Relaxed point defects in Hf7SiO16 (P1)

Each is one defect in a periodic cell, named by the atoms that it adds and removes. Nearby atoms may have rearranged, and its site needn't be the most stable one. Unless it was free, the lattice is the bulk crystal's, which may come from another functional.

Mn in place of one Si atom (Hf28MnO64Si3, charge +3, atomic moments summing to 3.7 μB), loosely relaxed in r2SCAN:
96
Lattice="-6.8453 7.3323 0.0054 -0.9916 -0.922 -10.0242 -7.7716 -7.3639 0.0145" pbc="T T T"
Hf -1.039 -0.919 -10.002
O -6.731 -4.358 -9.153
O -10.216 -0.661 -9.174
O -2.966 -0.633 -9.229
O -8.844 -6.104 -9.139
O -12.285 -2.253 -9.146
O -5.041 -1.996 -9.127
O -8.396 1.278 -9.116
O -6.278 2.992 -9.131
O -4.925 0.754 -8.756
O -8.785 -2.738 -8.706
O -12.168 0.823 -8.742
O -8.353 4.614 -8.697
O -10.854 -4.477 -8.619
O -10.449 2.918 -8.618
O -14.403 -0.87 -8.393
O -7.078 -0.857 -8.347
Hf -7.196 -6.216 -7.834
Hf -10.678 -2.407 -7.831
Hf -3.386 -2.377 -7.834
Hf -2.858 1.011 -7.753
Hf -6.733 1.222 -7.813
Hf -6.697 -2.818 -7.709
Hf -10.176 1.006 -7.744
Hf -6.251 4.604 -7.722
O -7.378 -4.507 -6.735
O -10.771 -0.722 -6.7
O -3.438 -0.704 -6.683
O -6.955 2.881 -6.717
O -8.987 -6.564 -6.606
O -12.359 -3.081 -6.596
O -5.053 -3.064 -6.595
O -8.496 0.712 -6.645
O -10.093 -3.431 -6.089
O -7.696 -2.098 -6.081
O -13.385 0.208 -6.1
O -6.051 0.244 -6.107
O -9.648 3.926 -6.09
O -7.236 5.262 -6.041
O -11.07 1.796 -5.904
O -3.768 1.825 -5.92
Si -11.593 -3.917 -5.238
Si -4.299 -3.914 -5.22
Hf -8.284 -7.7 -5.08
Hf -8.404 -3.887 -5.134
Hf -7.772 -0.374 -5.093
Hf -7.973 3.492 -5.1
Hf -11.737 -0.116 -5.03
Hf -4.416 -0.071 -5.03
O -11.635 -2.06 -4.251
O -5.797 -4.077 -4.23
O -4.305 -2.021 -4.235
O -5.298 3.276 -4.245
O -9.566 -0.336 -4.061
O -8.191 -5.629 -4.046
O -2.289 -0.247 -4.01
O -7.727 1.705 -4.043
O -10.373 -4.174 -3.828
O -9.929 3.151 -3.844
O -13.607 -0.486 -3.653
O -8.15 -2.529 -3.617
O -6.26 -0.469 -3.646
O -7.727 4.85 -3.581
O -11.566 1.011 -3.318
O -4.279 1.174 -3.338
Hf -6.095 -2.433 -2.901
Hf -5.657 4.948 -2.884
Hf -10.067 -2.14 -2.829
Hf -2.785 -2.026 -2.756
Hf -9.561 1.346 -2.829
Hf -6.574 -5.792 -2.724
Hf -2.227 1.407 -2.732
Hf -6.157 1.499 -2.599
O -6.673 -4.104 -1.69
O -11.795 -2.583 -1.728
O -4.496 -2.574 -1.714
O -6.254 3.26 -1.713
O -8.299 -6.322 -1.644
O -10.17 -0.45 -1.553
O -7.895 1.002 -1.633
O -2.997 -0.344 -1.52
O -9.44 -3.231 -1.194
O -7.091 -1.657 -1.165
O -8.992 4.182 -1.152
O -10.465 1.942 -1.072
O -6.599 5.714 -1.138
O -3.191 1.954 -0.983
O -12.639 0.548 -0.821
O -5.379 0.592 -0.747
Mn -10.973 0.36 -0.159
Hf -3.953 -3.688 -0.119
Hf -11.256 -3.633 -0.088
Hf -7.76 -3.352 -0.117
Si -3.717 0.461 -0.096
Hf -7.303 4.018 -0.105
Hf -7.327 -0.043 -0.022

Mn in place of one Si atom (Hf28MnO64Si3, charge +1, atomic moments summing to 2 μB), loosely relaxed in r2SCAN:
96
Lattice="-6.8453 7.3323 0.0054 -0.9916 -0.922 -10.0242 -7.7716 -7.3639 0.0145" pbc="T T T"
Hf -8.283 -0.95 -10.012
Hf -1.05 -0.919 -10.023
O -10.207 -0.652 -9.153
O -2.931 -0.617 -9.187
O -8.843 -6.077 -9.133
O -6.729 -4.322 -9.135
O -12.295 -2.222 -9.136
O -4.982 -2.045 -9.144
O -8.404 1.295 -9.114
O -6.271 2.986 -9.149
O -4.92 0.74 -8.788
O -8.813 -2.771 -8.711
O -12.189 0.831 -8.74
O -8.357 4.598 -8.724
O -10.904 -4.485 -8.605
O -10.459 2.907 -8.591
O -14.429 -0.857 -8.401
O -7.173 -0.838 -8.331
Hf -7.204 -6.181 -7.826
Hf -10.689 -2.401 -7.834
Hf -3.381 -2.373 -7.833
Hf -6.736 1.159 -7.836
Hf -6.717 -2.726 -7.708
Hf -10.163 1.009 -7.737
Hf -2.872 1.006 -7.744
Hf -6.259 4.599 -7.743
O -7.387 -4.476 -6.735
O -10.74 -0.721 -6.677
O -3.422 -0.708 -6.668
O -6.924 2.872 -6.742
O -8.989 -6.536 -6.599
O -12.371 -3.042 -6.603
O -5.058 -3.029 -6.583
O -8.53 0.836 -6.578
O -10.131 -3.442 -6.093
O -13.382 0.198 -6.117
O -6.058 0.226 -6.117
O -9.648 3.904 -6.092
O -7.267 5.262 -6.076
O -7.722 -2.091 -6.029
O -3.809 1.82 -5.952
O -11.113 1.794 -5.92
Si -11.653 -3.948 -5.257
Si -4.301 -3.939 -5.242
Hf -8.28 -7.708 -5.102
Hf -8.436 -3.884 -5.139
Hf -7.789 -0.329 -5.114
Hf -7.947 3.466 -5.116
Hf -11.74 -0.101 -5.024
Hf -4.426 -0.079 -5.005
O -5.347 3.358 -4.291
O -5.783 -4.066 -4.229
O -11.611 -1.986 -4.196
O -4.295 -1.989 -4.177
O -8.195 -5.629 -4.06
O -9.539 -0.328 -4.019
O -2.259 -0.274 -4.026
O -7.704 1.714 -4.023
O -9.929 3.122 -3.866
O -10.405 -4.178 -3.842
O -13.62 -0.481 -3.67
O -6.305 -0.485 -3.662
O -8.169 -2.595 -3.569
O -7.722 4.832 -3.594
O -4.266 1.083 -3.362
O -11.563 1.013 -3.31
Hf -6.09 -2.426 -2.9
Hf -5.635 4.932 -2.924
Hf -10.063 -2.137 -2.808
Hf -9.53 1.358 -2.797
Hf -2.269 1.375 -2.764
Hf -6.583 -5.784 -2.734
Hf -2.762 -2.016 -2.727
Hf -6.082 1.48 -2.612
O -8.297 -6.303 -1.653
O -6.647 -4.109 -1.685
O -11.791 -2.599 -1.722
O -4.488 -2.577 -1.705
O -6.203 3.251 -1.718
O -7.866 1.024 -1.62
O -10.167 -0.442 -1.531
O -2.901 -0.398 -1.482
O -9.447 -3.241 -1.17
O -7.076 -1.655 -1.156
O -8.979 4.133 -1.154
O -6.602 5.717 -1.156
O -10.474 1.957 -1.062
O -3.188 1.917 -1.006
O -12.634 0.55 -0.822
O -5.349 0.562 -0.799
Mn -10.974 0.373 -0.153
Hf -3.954 -3.668 -0.094
Hf -7.747 -3.342 -0.132
Si -3.71 0.402 -0.125
Hf -3.49 3.68 -0.113
Hf -7.27 4.011 -0.143

Mn in place of one Si atom (Hf28MnO64Si3, charge -1, atomic moments summing to 3.9 μB), loosely relaxed in r2SCAN:
96
Lattice="-6.8453 7.3323 0.0054 -0.9916 -0.922 -10.0242 -7.7716 -7.3639 0.0145" pbc="T T T"
Hf -15.563 -0.941 -9.999
O -6.724 -4.306 -9.162
O -4.97 -2.035 -9.174
O -2.891 -0.62 -9.181
O -8.782 -6.109 -9.131
O -12.296 -2.521 -9.052
O -10.223 -0.702 -9.146
O -8.425 1.252 -9.134
O -6.318 2.911 -9.133
O -4.913 0.729 -8.763
O -8.809 -2.788 -8.707
O -12.162 0.909 -8.73
O -8.303 4.624 -8.687
O -10.801 -4.56 -8.581
O -10.357 2.919 -8.641
O -14.305 -0.887 -8.38
O -7.17 -0.856 -8.356
Hf -3.366 -2.357 -7.867
Hf -7.165 -6.198 -7.822
Hf -10.687 -2.461 -7.809
Hf -10.184 0.976 -7.776
Hf -6.758 1.13 -7.841
Hf -6.728 -2.735 -7.735
Hf -2.832 0.959 -7.749
Hf -6.229 4.552 -7.726
O -7.399 -4.483 -6.744
O -5.044 -3.042 -6.652
O -10.78 -0.744 -6.695
O -3.432 -0.726 -6.66
O -6.945 2.841 -6.72
O -8.97 -6.588 -6.601
O -8.544 0.784 -6.606
O -12.356 -3.091 -6.531
O -10.098 -3.458 -6.062
O -13.377 0.214 -6.083
O -6.07 0.221 -6.12
O -9.647 3.918 -6.13
O -7.231 5.252 -6.053
O -7.702 -2.098 -6.043
O -11.113 1.798 -5.984
O -3.787 1.802 -5.933
Si -4.309 -3.953 -5.299
Si -11.623 -3.976 -5.206
Hf -8.262 -7.718 -5.072
Hf -8.398 -3.887 -5.098
Hf -7.81 -0.35 -5.105
Hf -7.975 3.483 -5.101
Hf -11.727 -0.109 -5.004
Hf -4.437 -0.05 -5.008
O -5.794 -3.964 -4.324
O -11.618 -1.988 -4.152
O -4.294 -1.921 -4.173
O -5.338 3.324 -4.236
O -9.584 -0.308 -4.099
O -8.182 -5.635 -4.037
O -2.255 -0.247 -4.022
O -7.724 1.722 -4.039
O -9.936 3.147 -3.923
O -10.407 -4.211 -3.841
O -6.325 -0.464 -3.661
O -8.184 -2.524 -3.584
O -13.62 -0.504 -3.643
O -7.737 4.858 -3.591
O -11.59 1.086 -3.403
O -4.283 1.081 -3.346
Hf -6.088 -2.417 -2.93
Hf -5.636 4.917 -2.888
Hf -10.076 -2.072 -2.752
Hf -9.588 1.36 -2.799
Hf -2.778 -1.963 -2.741
Hf -2.282 1.395 -2.742
Hf -6.561 -5.858 -2.635
Hf -6.107 1.507 -2.623
O -6.688 -4.084 -1.741
O -11.799 -2.653 -1.692
O -4.504 -2.533 -1.722
O -6.285 3.256 -1.709
O -8.36 -6.322 -1.628
O -10.188 -0.432 -1.617
O -7.882 1.011 -1.643
O -2.94 -0.36 -1.493
O -7.082 -1.657 -1.154
O -10.459 2.132 -1.176
O -9.443 -3.221 -1.144
O -8.968 4.284 -1.137
O -6.573 5.695 -1.123
O -3.201 1.947 -0.979
O -12.758 0.603 -0.887
O -5.37 0.591 -0.797
Hf -3.924 -3.617 -0.118
Hf -7.737 -3.361 -0.125
Mn -10.999 0.386 -0.11
Si -3.728 0.436 -0.14
Hf -7.312 4.021 -0.09
Hf -11.248 -3.637 -0.013
Hf -7.325 -0.032 0

Mn in place of one Si atom (Hf28MnO64Si3, charge -3, atomic moments summing to 4.1 μB), loosely relaxed in r2SCAN:
96
Lattice="-6.8453 7.3323 0.0054 -0.9916 -0.922 -10.0242 -7.7716 -7.3639 0.0145" pbc="T T T"
Hf -8.775 -8.241 -9.976
Hf -8.303 -0.939 -9.998
O -3.061 -0.661 -9.334
O -8.768 -6.146 -9.171
O -6.757 -4.323 -9.206
O -4.994 -2.154 -9.175
O -8.369 1.241 -9.147
O -6.307 2.94 -9.138
O -12.252 -2.56 -9.034
O -10.117 -0.709 -9.028
O -4.908 0.786 -8.791
O -8.758 -2.787 -8.677
O -10.221 2.929 -8.664
O -8.253 4.655 -8.67
O -10.697 -4.545 -8.636
O -12.086 1.093 -8.572
O -14.207 -0.88 -8.404
O -7.103 -0.853 -8.358
Hf -3.348 -2.348 -7.883
Hf -7.141 -6.197 -7.832
Hf -6.694 -2.749 -7.771
Hf -10.64 -2.45 -7.787
Hf -2.827 0.87 -7.813
Hf -10.16 0.969 -7.756
Hf -6.736 1.142 -7.843
Hf -6.212 4.561 -7.726
O -7.386 -4.478 -6.761
O -5.028 -3.072 -6.65
O -10.805 -0.743 -6.664
O -3.527 -0.719 -6.691
O -6.944 2.852 -6.724
O -8.95 -6.576 -6.603
O -8.514 0.774 -6.601
O -12.337 -3.113 -6.532
O -7.669 -2.092 -6.067
O -13.364 0.255 -6.069
O -6.077 0.252 -6.1
O -9.627 3.95 -6.101
O -10.076 -3.443 -6.047
O -7.197 5.262 -6.043
O -11.065 1.808 -5.919
O -3.761 1.802 -5.89
Si -4.302 -3.941 -5.274
Si -11.622 -3.983 -5.199
Hf -8.265 -7.687 -5.099
Hf -8.368 -3.884 -5.121
Hf -7.814 -0.362 -5.095
Hf -7.96 3.484 -5.095
Hf -11.722 -0.078 -4.973
Hf -4.441 -0.039 -5.01
O -5.809 -3.958 -4.319
O -4.332 -1.924 -4.177
O -9.617 -0.269 -4.174
O -5.354 3.337 -4.226
O -8.221 -5.63 -4.06
O -11.644 -1.975 -4.144
O -2.285 -0.274 -4.077
O -7.734 1.727 -4.025
O -9.942 3.177 -3.883
O -10.428 -4.194 -3.836
O -8.191 -2.489 -3.625
O -13.642 -0.496 -3.639
O -6.345 -0.462 -3.639
O -7.74 4.845 -3.582
O -4.311 1.094 -3.355
O -11.609 1.09 -3.344
Hf -6.11 -2.42 -2.896
Hf -5.647 4.935 -2.86
Hf -10.072 -2.079 -2.771
Hf -2.801 -2.022 -2.768
Hf -2.311 1.38 -2.795
Hf -9.599 1.324 -2.738
Hf -6.62 -5.868 -2.62
Hf -6.123 1.525 -2.618
O -6.788 -4.075 -1.773
O -8.458 -6.343 -1.655
O -11.806 -2.622 -1.668
O -4.517 -2.613 -1.727
O -10.016 -0.468 -1.693
O -6.285 3.267 -1.697
O -3.014 -0.391 -1.58
O -7.862 1.044 -1.611
O -9.453 -3.242 -1.174
O -7.086 -1.654 -1.127
O -10.473 2.095 -1.108
O -8.972 4.264 -1.147
O -6.607 5.701 -1.111
O -3.232 1.953 -1.037
O -12.927 0.626 -0.922
O -5.361 0.578 -0.809
Si -3.711 0.433 -0.213
Hf -3.899 -3.633 -0.068
Hf -7.775 -3.364 -0.099
Mn -11.109 0.264 -0.068
Hf -7.323 4.044 -0.064
Hf -11.224 -3.655 -0.008

Mn in place of one Si atom (Hf28MnO64Si3, charge -2, atomic moments summing to 4.8 μB), loosely relaxed in r2SCAN:
96
Lattice="-6.8453 7.3323 0.0054 -0.9916 -0.922 -10.0242 -7.7716 -7.3639 0.0145" pbc="T T T"
Hf -8.328 -0.95 -10.013
O -6.737 -4.289 -9.209
O -4.97 -2.027 -9.159
O -2.911 -0.609 -9.181
O -8.789 -6.107 -9.133
O -8.392 1.26 -9.129
O -6.31 2.933 -9.132
O -12.274 -2.529 -9.044
O -10.12 -0.696 -9.028
O -4.917 0.74 -8.766
O -8.799 -2.814 -8.703
O -10.274 2.949 -8.67
O -8.289 4.653 -8.683
O -10.805 -4.557 -8.593
O -12.106 1.069 -8.602
O -14.273 -0.878 -8.409
O -7.156 -0.856 -8.359
Hf -3.358 -2.353 -7.862
Hf -7.136 -6.194 -7.839
Hf -6.72 -2.739 -7.76
Hf -10.663 -2.432 -7.802
Hf -10.172 0.976 -7.767
Hf -2.833 0.97 -7.751
Hf -6.755 1.136 -7.835
Hf -6.223 4.562 -7.726
O -7.389 -4.482 -6.761
O -5.034 -3.056 -6.665
O -10.795 -0.738 -6.668
O -3.43 -0.721 -6.657
O -6.937 2.849 -6.718
O -8.976 -6.58 -6.608
O -8.521 0.793 -6.593
O -12.354 -3.082 -6.532
O -10.091 -3.45 -6.067
O -7.694 -2.098 -6.067
O -13.384 0.226 -6.081
O -6.064 0.214 -6.118
O -9.641 3.924 -6.118
O -7.235 5.258 -6.057
O -11.094 1.796 -5.94
O -3.796 1.814 -5.937
Si -4.302 -3.96 -5.286
Si -11.626 -3.954 -5.203
Hf -8.274 -7.707 -5.085
Hf -8.387 -3.888 -5.121
Hf -7.811 -0.361 -5.102
Hf -7.974 3.472 -5.092
Hf -11.729 -0.097 -4.991
Hf -4.437 -0.05 -5.005
O -5.793 -3.955 -4.334
O -11.626 -2.002 -4.168
O -4.301 -1.913 -4.16
O -9.605 -0.287 -4.169
O -5.352 3.331 -4.235
O -8.204 -5.637 -4.064
O -2.264 -0.257 -4.026
O -7.721 1.718 -4.023
O -10.421 -4.22 -3.855
O -9.937 3.152 -3.905
O -13.635 -0.509 -3.654
O -6.332 -0.464 -3.652
O -8.174 -2.514 -3.617
O -7.737 4.846 -3.591
O -11.603 1.073 -3.367
O -4.299 1.082 -3.351
Hf -6.085 -2.416 -2.916
Hf -5.638 4.923 -2.882
Hf -10.053 -2.075 -2.776
Hf -9.59 1.316 -2.758
Hf -2.309 1.395 -2.761
Hf -2.785 -1.991 -2.735
Hf -6.599 -5.864 -2.639
Hf -6.111 1.517 -2.608
O -6.726 -4.077 -1.77
O -11.798 -2.599 -1.679
O -4.503 -2.582 -1.713
O -9.983 -0.482 -1.687
O -6.253 3.267 -1.689
O -8.431 -6.309 -1.645
O -7.86 1.065 -1.61
O -2.959 -0.382 -1.49
O -9.449 -3.261 -1.171
O -7.087 -1.655 -1.156
O -8.967 4.219 -1.165
O -10.489 2.064 -1.135
O -6.625 5.692 -1.137
O -3.233 1.942 -0.993
O -12.906 0.613 -0.941
O -5.37 0.579 -0.796
Hf -3.905 -3.679 -0.094
Hf -7.742 -3.365 -0.135
Mn -11.099 0.244 -0.11
Si -3.738 0.431 -0.141
Hf -7.326 4.028 -0.069
Hf -7.753 -7.335 -0.003
Hf -11.245 -3.639 -0.028

Mn in place of one Si atom (Hf28MnO64Si3, atomic moments summing to 2.9 μB), loosely relaxed in r2SCAN:
96
Lattice="-6.8453 7.3323 0.0054 -0.9916 -0.922 -10.0242 -7.7716 -7.3639 0.0145" pbc="T T T"
Hf -8.761 -8.28 -10.008
O -4.978 -2.037 -9.155
O -10.214 -0.654 -9.159
O -2.913 -0.612 -9.186
O -8.835 -6.068 -9.119
O -6.727 -4.312 -9.146
O -12.289 -2.245 -9.13
O -8.401 1.285 -9.117
O -6.275 2.982 -9.14
O -4.92 0.74 -8.789
O -8.817 -2.772 -8.717
O -12.189 0.863 -8.727
O -8.337 4.603 -8.712
O -10.9 -4.491 -8.594
O -10.421 2.915 -8.618
O -14.405 -0.859 -8.364
O -7.172 -0.841 -8.339
Hf -7.198 -6.182 -7.82
Hf -10.683 -2.407 -7.829
Hf -3.373 -2.357 -7.849
Hf -2.855 1.002 -7.751
Hf -6.739 1.156 -7.836
Hf -6.722 -2.726 -7.716
Hf -10.168 1.006 -7.742
Hf -6.258 4.599 -7.725
O -7.391 -4.471 -6.735
O -10.749 -0.72 -6.684
O -3.42 -0.706 -6.669
O -6.931 2.866 -6.732
O -8.99 -6.537 -6.586
O -12.363 -3.051 -6.59
O -5.049 -3.021 -6.617
O -8.529 0.823 -6.584
O -10.115 -3.443 -6.089
O -13.379 0.214 -6.099
O -6.058 0.223 -6.119
O -9.646 3.915 -6.107
O -7.255 5.26 -6.051
O -7.717 -2.092 -6.034
O -11.113 1.807 -5.959
O -3.808 1.817 -5.952
Si -4.306 -3.933 -5.263
Si -11.633 -3.951 -5.242
Hf -8.27 -7.698 -5.089
Hf -8.422 -3.889 -5.109
Hf -7.792 -0.338 -5.108
Hf -7.961 3.469 -5.104
Hf -11.732 -0.093 -5.01
Hf -4.422 -0.067 -5.005
O -5.791 -4.003 -4.284
O -5.342 3.348 -4.28
O -11.605 -1.989 -4.184
O -4.282 -1.965 -4.178
O -9.554 -0.313 -4.057
O -8.179 -5.636 -4.035
O -2.252 -0.27 -4.023
O -7.705 1.711 -4.028
O -10.402 -4.207 -3.857
O -9.928 3.128 -3.886
O -13.617 -0.497 -3.659
O -6.304 -0.481 -3.666
O -8.176 -2.561 -3.57
O -7.726 4.825 -3.58
O -11.569 1.059 -3.369
O -4.27 1.084 -3.358
Hf -6.085 -2.431 -2.921
Hf -5.634 4.922 -2.918
Hf -10.071 -2.095 -2.775
Hf -9.56 1.342 -2.801
Hf -2.267 1.377 -2.765
Hf -6.554 -5.849 -2.657
Hf -2.766 -2.015 -2.732
Hf -6.09 1.485 -2.615
O -6.663 -4.104 -1.711
O -11.797 -2.631 -1.713
O -4.49 -2.6 -1.712
O -6.222 3.246 -1.708
O -8.334 -6.315 -1.631
O -10.179 -0.455 -1.57
O -7.873 1.021 -1.628
O -2.92 -0.404 -1.485
O -9.447 -3.242 -1.161
O -7.074 -1.655 -1.161
O -8.985 4.121 -1.165
O -6.615 5.698 -1.153
O -10.489 1.941 -1.057
O -3.194 1.915 -1.005
O -12.709 0.562 -0.856
O -5.357 0.566 -0.801
Hf -3.95 -3.679 -0.092
Hf -7.739 -3.347 -0.138
Mn -10.98 0.372 -0.127
Si -3.712 0.405 -0.132
Hf -3.488 3.674 -0.096
Hf -7.292 4.012 -0.125
Hf -7.301 -0.031 0.006

Mn in place of one Si atom (Hf28MnO64Si3, charge +2, atomic moments summing to 1.2 μB), loosely relaxed in r2SCAN:
96
Lattice="-6.8453 7.3323 0.0054 -0.9916 -0.922 -10.0242 -7.7716 -7.3639 0.0145" pbc="T T T"
O -10.23 -0.651 -9.168
O -2.94 -0.617 -9.214
O -6.275 2.97 -9.152
O -8.836 -6.086 -9.138
O -6.73 -4.327 -9.129
O -12.322 -2.19 -9.109
O -4.99 -2.05 -9.15
O -8.415 1.295 -9.116
O -4.915 0.736 -8.795
O -8.818 -2.764 -8.705
O -12.188 0.831 -8.713
O -8.346 4.612 -8.719
O -10.912 -4.481 -8.607
O -10.453 2.915 -8.595
O -14.385 -0.874 -8.41
O -7.165 -0.84 -8.344
Hf -7.199 -6.14 -7.812
Hf -10.68 -2.403 -7.818
Hf -3.379 -2.377 -7.839
Hf -2.883 0.998 -7.759
Hf -6.74 1.152 -7.844
Hf -6.712 -2.728 -7.71
Hf -10.171 1.016 -7.734
Hf -6.24 4.548 -7.73
O -8.975 -6.609 -6.651
O -7.399 -4.47 -6.722
O -10.746 -0.721 -6.678
O -3.437 -0.711 -6.685
O -6.912 2.854 -6.728
O -12.36 -3.072 -6.59
O -5.061 -3.042 -6.588
O -8.528 0.823 -6.587
O -10.122 -3.44 -6.084
O -13.381 0.21 -6.109
O -6.055 0.227 -6.12
O -9.645 3.908 -6.094
O -7.261 5.26 -6.103
O -7.721 -2.083 -6.035
O -11.103 1.806 -5.904
O -3.78 1.809 -5.938
Si -11.634 -3.952 -5.239
Si -4.301 -3.915 -5.228
Hf -8.271 -7.728 -5.091
Hf -8.431 -3.865 -5.113
Hf -7.792 -0.327 -5.106
Hf -7.954 3.463 -5.115
Hf -11.737 -0.096 -5.021
Hf -4.429 -0.094 -5.013
O -5.335 3.33 -4.275
O -5.806 -4.083 -4.217
O -11.62 -1.996 -4.197
O -4.313 -2.026 -4.21
O -8.204 -5.639 -4.081
O -9.56 -0.313 -4.032
O -2.275 -0.285 -4.045
O -7.709 1.712 -4.028
O -9.926 3.136 -3.853
O -10.403 -4.182 -3.834
O -13.613 -0.48 -3.664
O -6.296 -0.482 -3.663
O -8.172 -2.56 -3.565
O -7.715 4.85 -3.622
O -4.272 1.085 -3.365
O -11.57 1.019 -3.293
Hf -6.099 -2.424 -2.894
Hf -5.633 4.933 -2.922
Hf -10.073 -2.119 -2.797
Hf -9.539 1.365 -2.795
Hf -2.275 1.368 -2.783
Hf -6.59 -5.771 -2.742
Hf -2.771 -2.029 -2.743
Hf -6.093 1.487 -2.619
O -8.314 -6.302 -1.669
O -6.667 -4.103 -1.683
O -11.8 -2.592 -1.709
O -4.493 -2.573 -1.707
O -6.224 3.257 -1.722
O -7.874 1.02 -1.626
O -10.189 -0.428 -1.534
O -2.91 -0.406 -1.498
O -9.457 -3.229 -1.163
O -7.084 -1.655 -1.156
O -8.983 4.15 -1.155
O -6.615 5.718 -1.172
O -3.19 1.906 -1.017
O -10.475 1.961 -1.047
O -12.672 0.566 -0.761
O -5.352 0.564 -0.795
Hf -3.952 -3.652 -0.097
Hf -7.759 -3.343 -0.121
Mn -10.978 0.389 -0.122
Si -3.705 0.395 -0.128
Hf -3.49 3.657 -0.124
Hf -7.281 4.011 -0.135
Hf -7.302 -0.029 0.004
Hf -0.067 0.008 -0.038
